Relaxed structures from a DFT study of Re on Ag's site in Ag (Fm-3m)

They can include metastable forms and reference structures, such as a clean host or a free molecule. Learned potentials proposed many of the starting structures, and made any amorphous part.

A periodic cell (Ag107Re, net moment 2.5 μB), relaxed in r2SCAN:
108
Lattice="0 -12.3149 0 -12.3149 0 0 0 0 -12.3149" pbc="T T T"
Ag -8.212 -12.312 -12.312
Ag -4.103 -12.312 -12.312
Ag 0 -12.298 -12.298
Ag -10.279 -10.262 -12.298
Ag -2.036 -10.262 -12.298
Ag -8.212 -8.213 -12.312
Ag -4.103 -8.213 -12.312
Ag 0 -8.227 -12.298
Ag -10.265 -6.16 -12.312
Ag -2.05 -6.16 -12.312
Ag -10.265 -2.05 -12.312
Ag -2.05 -2.05 -12.312
Ag -10.279 -12.298 -10.262
Ag -2.036 -12.298 -10.262
Ag -8.195 -10.262 -10.262
Ag -4.12 -10.262 -10.262
Re 0 -10.262 -10.262
Ag -10.279 -8.227 -10.262
Ag -6.157 -8.207 -10.262
Ag -2.036 -8.227 -10.262
Ag -8.216 -6.164 -10.262
Ag -4.098 -6.164 -10.262
Ag 0 -6.143 -10.262
Ag -10.259 -4.105 -10.262
Ag -6.157 -4.105 -10.262
Ag -2.056 -4.105 -10.262
Ag 0 -2.067 -10.262
Ag -8.216 -2.046 -10.262
Ag -4.098 -2.046 -10.262
Ag -6.157 -0.003 -10.262
Ag -8.212 -12.312 -8.213
Ag -4.103 -12.312 -8.213
Ag 0 -12.298 -8.227
Ag -10.279 -10.262 -8.227
Ag -6.157 -10.262 -8.207
Ag -2.036 -10.262 -8.227
Ag -8.212 -8.213 -8.213
Ag -4.103 -8.213 -8.213
Ag 0 -8.227 -8.227
Ag -10.265 -6.16 -8.213
Ag -6.157 -6.158 -8.211
Ag -2.05 -6.16 -8.213
Ag -8.21 -4.105 -8.211
Ag -4.105 -4.105 -8.211
Ag 0 -4.105 -8.207
Ag -10.265 -2.05 -8.213
Ag -6.157 -2.052 -8.211
Ag -2.05 -2.05 -8.213
Ag -10.265 -12.312 -6.16
Ag -2.05 -12.312 -6.16
Ag -8.216 -10.262 -6.164
Ag -4.098 -10.262 -6.164
Ag -10.265 -8.213 -6.16
Ag -6.157 -8.211 -6.158
Ag -2.05 -8.213 -6.16
Ag -8.211 -6.159 -6.159
Ag -4.104 -6.159 -6.159
Ag 0 -6.164 -6.164
Ag -10.263 -4.105 -6.158
Ag -6.157 -4.105 -6.158
Ag -2.051 -4.105 -6.158
Ag -8.211 -2.051 -6.159
Ag -4.104 -2.051 -6.159
Ag 0 -2.046 -6.164
Ag -6.157 0.001 -6.158
Ag 0 -10.262 -6.143
Ag -10.259 -10.262 -4.105
Ag -6.157 -10.262 -4.105
Ag -2.056 -10.262 -4.105
Ag -8.21 -8.211 -4.105
Ag -4.105 -8.211 -4.105
Ag 0 -8.207 -4.105
Ag -10.263 -6.158 -4.105
Ag -6.157 -6.158 -4.105
Ag -2.051 -6.158 -4.105
Ag -8.211 -4.105 -4.105
Ag -4.104 -4.105 -4.105
Ag 0 -4.105 -4.105
Ag -10.263 -2.052 -4.105
Ag -6.157 -2.052 -4.105
Ag -2.051 -2.052 -4.105
Ag -8.21 0.001 -4.105
Ag -4.105 0.001 -4.105
Ag 0 -0.003 -4.105
Ag -10.265 -12.312 -2.05
Ag -2.05 -12.312 -2.05
Ag 0 -10.262 -2.067
Ag -10.265 -8.213 -2.05
Ag -6.157 -8.211 -2.052
Ag -2.05 -8.213 -2.05
Ag -8.211 -6.159 -2.051
Ag -4.104 -6.159 -2.051
Ag -10.263 -4.105 -2.052
Ag -6.157 -4.105 -2.052
Ag -2.051 -4.105 -2.052
Ag -8.211 -2.051 -2.051
Ag -4.104 -2.051 -2.051
Ag -6.157 0.001 -2.052
Ag -8.216 -10.262 -2.046
Ag -4.098 -10.262 -2.046
Ag 0 -6.164 -2.046
Ag 0 -2.046 -2.046
Ag -6.157 -10.262 -0.003
Ag -6.157 -6.158 0.001
Ag -8.21 -4.105 0.001
Ag -4.105 -4.105 0.001
Ag 0 -4.105 -0.003
Ag -6.157 -2.052 0.001

A periodic cell (Ag107Re, net moment 2.3 μB), relaxed in RPBE:
108
Lattice="0 -12.6344 0 -12.6344 0 0 0 0 -12.6344" pbc="T T T"
Ag -8.428 -12.63 -12.63
Ag -4.206 -12.63 -12.63
Ag 0 -12.603 -12.603
Ag -10.56 -10.529 -12.603
Ag -2.074 -10.529 -12.603
Ag 0 -8.455 -12.603
Ag -8.428 -8.428 -12.63
Ag -4.206 -8.428 -12.63
Ag -10.533 -6.323 -12.63
Ag -6.317 -6.318 -12.632
Ag -2.101 -6.323 -12.63
Ag -8.424 -4.211 -12.632
Ag -4.21 -4.211 -12.632
Ag -10.533 -2.1 -12.63
Ag -6.317 -2.105 -12.632
Ag -2.101 -2.1 -12.63
Ag -10.56 -12.603 -10.529
Ag -2.074 -12.603 -10.529
Ag -8.407 -10.529 -10.529
Ag -4.227 -10.529 -10.529
Re 0 -10.529 -10.529
Ag -10.56 -8.455 -10.529
Ag -2.074 -8.455 -10.529
Ag -6.317 -8.42 -10.529
Ag -8.434 -6.328 -10.529
Ag -4.201 -6.328 -10.529
Ag 0 -6.301 -10.529
Ag -10.526 -4.211 -10.529
Ag -6.317 -4.211 -10.529
Ag -2.109 -4.211 -10.529
Ag -8.434 -2.095 -10.529
Ag -4.201 -2.095 -10.529
Ag 0 -2.121 -10.529
Ag -6.317 -0.003 -10.529
Ag 0 -12.603 -8.455
Ag -10.56 -10.529 -8.455
Ag -2.074 -10.529 -8.455
Ag 0 -8.455 -8.455
Ag -8.428 -12.63 -8.428
Ag -4.206 -12.63 -8.428
Ag -6.317 -10.529 -8.42
Ag -8.428 -8.428 -8.428
Ag -4.206 -8.428 -8.428
Ag -10.533 -6.323 -8.428
Ag -6.317 -6.318 -8.425
Ag -2.101 -6.323 -8.428
Ag -8.424 -4.211 -8.425
Ag -4.21 -4.211 -8.425
Ag 0 -4.211 -8.42
Ag -10.533 -2.1 -8.428
Ag -6.317 -2.105 -8.425
Ag -2.101 -2.1 -8.428
Ag -10.533 -12.63 -6.323
Ag -6.317 -12.632 -6.318
Ag -2.101 -12.63 -6.323
Ag -8.434 -10.529 -6.328
Ag -4.201 -10.529 -6.328
Ag 0 -10.529 -6.301
Ag -10.533 -8.428 -6.323
Ag -6.317 -8.425 -6.318
Ag -2.101 -8.428 -6.323
Ag -8.425 -6.319 -6.319
Ag -4.21 -6.319 -6.319
Ag 0 -6.328 -6.328
Ag -10.531 -4.211 -6.318
Ag -6.317 -4.211 -6.319
Ag -2.103 -4.211 -6.318
Ag -8.425 -2.104 -6.319
Ag -4.21 -2.104 -6.319
Ag 0 -2.095 -6.328
Ag -8.424 -12.632 -4.211
Ag -4.21 -12.632 -4.211
Ag -10.526 -10.529 -4.211
Ag -6.317 -10.529 -4.211
Ag -2.109 -10.529 -4.211
Ag -8.424 -8.425 -4.211
Ag -4.21 -8.425 -4.211
Ag 0 -8.42 -4.211
Ag -10.531 -6.318 -4.211
Ag -6.317 -6.319 -4.211
Ag -2.103 -6.318 -4.211
Ag -8.425 -4.211 -4.211
Ag -4.21 -4.211 -4.211
Ag 0 -4.211 -4.211
Ag -10.531 -2.105 -4.211
Ag -6.317 -2.104 -4.211
Ag -2.103 -2.105 -4.211
Ag 0 -0.003 -4.211
Ag -10.533 -12.63 -2.1
Ag -6.317 -12.632 -2.105
Ag -2.101 -12.63 -2.1
Ag -8.434 -10.529 -2.095
Ag -4.201 -10.529 -2.095
Ag 0 -10.529 -2.121
Ag -10.533 -8.428 -2.1
Ag -6.317 -8.425 -2.105
Ag -2.101 -8.428 -2.1
Ag -8.425 -6.319 -2.104
Ag -4.21 -6.319 -2.104
Ag 0 -6.328 -2.095
Ag -10.531 -4.211 -2.105
Ag -6.317 -4.211 -2.104
Ag -2.103 -4.211 -2.105
Ag -8.425 -2.104 -2.104
Ag -4.21 -2.104 -2.104
Ag 0 -2.095 -2.095
Ag -6.317 -10.529 -0.003
Ag 0 -4.211 -0.003
